Trigonal Na3LiAu4Br8 from first principles

Na3LiAu4Br8 was derived from LiAuH2 (R-3m; itself a constructed crystal) by replacing H by Br, then replacing 75% of the Li by Na in an ordered pattern.

How was it computed?
Structure relaxed by PBEsol in the program GPAW. Also run on that structure: the hybrid HSE06 (VASP). Relaxed separately: the machine-learned potential PET-OMat-S.

Computing times, on virtual CPUs of a shared AMD EPYC server
Method | k-points | One run
PBEsol (GPAW) | 4×4×4 | 2.8 min on 4 CPUs
r2SCAN (VASP) | 4×4×4 | not given
RS-DDH (VASP) | 2×2×2 | not given
HSE06 (VASP) | 2×2×2 | not given
PET-OMat-S | n/a | under 1 s on 1 CPU
One run is the wall time to compute the 16-atom cell from scratch, at fixed geometry with those k-points, plus any analysis of its bands, orbitals and charges, which differs between methods. One run of RS-DDH (VASP) leaves out the run for its permittivity. Semilocal runs correct the energies, forces and stresses of HSE06 (VASP) for a coarse k-mesh, and a single run's time leaves them out.

The formation energy's elemental references include the Br2 molecule. The HSE06 k-mesh is coarse, which can put its gap about 0.05 eV off.

What does the calculation predict?
Property | Method and value
Band gap (eV) | PBEsol gives 2.65, HSE06 gives 4.06
Formation energy (eV/atom) | PBEsol gives −0.839, PET-OMat-S gives −0.932
Volume per atom (Å³) | PBEsol gives 31.45, PET-OMat-S gives 33.85
Bulk modulus (GPa) | PET-OMat-S gives 12

In PBEsol the gap is direct in this ordered cell; the valence edge is mainly Br p and Au d. The hybrid RS-DDH in the program VASP disagrees on the band gap, giving 5.11 eV. Local-orbital PBEsol+D3 in the program SIESTA has no result, as it relaxes the crystal to another structure.

What is known of its stability?
At 0 K, PET-OMat-S finds no imaginary vibration at the zone centre. Its PBEsol energy of mixing from LiAuBr2 and NaAuBr2 in the R-3m structure is +5 meV/atom.

Where are the atoms?
data_Na3LiAu4Br8
_symmetry_space_group_name_H-M 'R-3m'
_symmetry_Int_Tables_number 166
_cell_length_a 8.735
_cell_length_b 8.735
_cell_length_c 22.848
_cell_angle_alpha 90
_cell_angle_beta 90
_cell_angle_gamma 120
loop_
_atom_site_label
_atom_site_fract_x
_atom_site_fract_y
_atom_site_fract_z
Br1 0 0 0.3949
Br2 0.3122 0.1561 0.0615
Na1 0 0.5 0
Li1 0 0 0
Au1 0 0 0.5
Au2 0 0.5 0.5